Relaxed crystal structures

H6Si2O (Cmc21), relaxed in r2SCAN+D4:
{"group": "Cmc2_1", "cell": {"a": 8.077, "b": 8.24, "c": 7.745}, "sites": [["O", "4a", 0, 0.152, 0], ["Si", "4a", 0, 0.0383, 0.1746], ["Si", "4a", 0, 0.3427, 0.9404], ["H", "4a", 0, 0.1477, 0.3267], ["H", "8b", 0.1498, 0.9351, 0.1718], ["H", "4a", 0, 0.4498, 0.0941], ["H", "8b", 0.1497, 0.3743, 0.8356]]}

H6Si2O (P21), relaxed in r2SCAN+D4:
{"group": "P2_1", "cell": {"a": 4.357, "b": 7.541, "c": 6.702, "beta": 107.81}, "sites": [["Si", "2a", 0.4853, 0.845, 0.5742], ["Si", "2a", 0.3707, 0.6019, 0.9216], ["O", "2a", 0.4338, 0.6687, 0.7046], ["H", "2a", 1.1954, 0.4312, 0.8794], ["H", "2a", 0.1759, 0.7343, 0.993], ["H", "2a", 0.6836, 0.5758, 0.0864], ["H", "2a", 0.7383, 0.9606, 0.7123], ["H", "2a", 0.1795, 0.9447, 0.4985], ["H", "2a", 0.5911, 0.7815, 0.3973]]}

Si2NH7 (P21), relaxed in r2SCAN+D4:
{"group": "P2_1", "cell": {"a": 4.622, "b": 8.944, "c": 5.561, "beta": 99.19}, "sites": [["N", "2a", 0.311, 0, 0.1558], ["Si", "2a", 0.1162, 0.1624, 0.0842], ["Si", "2a", 0.4769, 0.934, 0.4349], ["H", "2a", 0.3773, 0.9489, 0.0112], ["H", "2a", 0.8956, 0.1394, 0.8632], ["H", "2a", 0.973, 0.2056, 0.2937], ["H", "2a", 0.305, 0.2905, 1.0336], ["H", "2a", 0.3438, 0.0138, 0.6239], ["H", "2a", 0.4274, 0.7709, 0.4572], ["H", "2a", 0.7984, 0.9588, 0.4813]]}

Si(NH3)H4 (R3m), relaxed in r2SCAN+D4:
{"group": "R3m", "cell": {"a": 6.561, "c": 7.512}, "sites": [["Si", "3a", 0, 0, 0], ["H", "3a", 0, 0, 0.8013], ["H", "9b", 0.8751, 0.1249, 0.0555], ["N", "3a", 0, 0, 0.3913], ["H", "9b", 0.0824, 0.9176, 0.4435]]}

Si(NH3)H4 (R3m), relaxed in r2SCAN+rVV10:
{"group": "R3m", "cell": {"a": 6.504, "c": 7.461}, "sites": [["Si", "3a", 0, 0, 0], ["H", "3a", 0, 0, 0.7997], ["H", "9b", 0.8738, 0.1262, 0.0554], ["N", "3a", 0, 0, 0.3903], ["H", "9b", 0.0832, 0.9168, 0.4429]]}

SiPH6Br (R3), relaxed in r2SCAN+D4:
{"group": "R3", "cell": {"a": 7.488, "c": 9.368}, "sites": [["Si", "3a", 0, 0, 0], ["Br", "3a", 0, 0, 0.7581], ["P", "3a", 0, 0, 0.3405], ["H", "9b", 0.1717, 0.2041, 0.0406], ["H", "9b", 0.0674, 0.1841, 0.4192]]}

SiPH6Br (Cm), relaxed in r2SCAN+D4:
{"group": "Cm", "cell": {"a": 5.709, "b": 6.879, "c": 6.948, "beta": 97.06}, "sites": [["Si", "2a", 0, 0, 0], ["P", "2a", 0.3105, 0, 0.6371], ["H", "2a", 0.2472, 0, 0.09], ["H", "2a", 0.5586, 0, 0.6878], ["H", "4b", 0.3114, 0.1519, 0.4997], ["H", "4b", 0.4309, 0.3215, 0.8898], ["Br", "2a", 0.7738, 0, 0.2454]]}

SiPH6I (Cm), relaxed in r2SCAN+D4:
{"group": "Cm", "cell": {"a": 6.059, "b": 7.179, "c": 6.94, "beta": 99.11}, "sites": [["Si", "2a", 0, 0, 0], ["P", "2a", 0.3105, 0, 0.659], ["H", "2a", 0.2321, 0, 0.1023], ["H", "2a", 0.5453, 0, 0.7191], ["H", "4b", 0.3125, 0.1456, 0.5215], ["H", "4b", 0.436, 0.329, 0.8869], ["I", "2a", 0.7578, 0, 0.2589]]}

Si(NH3)H3 (R-3m), relaxed in r2SCAN+rVV10:
{"group": "R-3m", "cell": {"a": 6.99, "c": 12.43}, "sites": [["Si", "6c", 0, 0, 0.0951], ["N", "6c", 0, 0, 0.3466], ["H", "18h", 0.1155, 0.8845, 0.1352], ["H", "18h", 0.9228, 0.0772, 0.3787]]}

SiH5SBr (Cm), relaxed in r2SCAN+rVV10:
{"group": "Cm", "cell": {"a": 5.667, "b": 6.669, "c": 6.641, "beta": 96.36}, "sites": [["Si", "2a", 0, 0, 0], ["S", "2a", 0.3501, 0, 0.6414], ["H", "2a", 0.2457, 0, 0.0995], ["H", "4b", 0.2652, 0.1463, 0.5135], ["H", "4b", 0.4365, 0.3156, 0.8844], ["Br", "2a", 0.7639, 0, 0.2539]]}

Si(NH3)H4 (Cm), relaxed in r2SCAN+rVV10:
{"group": "Cm", "cell": {"a": 5, "b": 6.965, "c": 5.833, "beta": 88.92}, "sites": [["Si", "2a", 0, 0, 0], ["N", "2a", 0.3647, 0, 0.5838], ["H", "2a", 0.8312, 0, 0.2154], ["H", "2a", 0.282, 0, 0.0725], ["H", "4b", 0.9303, 0.1752, 0.8713], ["H", "2a", 0.5466, 0, 0.6583], ["H", "4b", 0.3629, 0.1163, 0.479]]}

SiPH6I (Cmc21), relaxed in r2SCAN+D4:
{"group": "Cmc2_1", "cell": {"a": 7.123, "b": 6.097, "c": 13.864}, "sites": [["Si", "4a", 0, 0.1772, 0], ["P", "4a", 0, 0.5499, 0.831], ["I", "4a", 0, 0.8877, 0.1268], ["H", "4a", 0, 0.3891, 0.0509], ["H", "4a", 0, 0.7727, 0.8598], ["H", "8b", 0.1465, 0.5759, 0.7628], ["H", "8b", 0.1722, 0.1347, 0.9439]]}
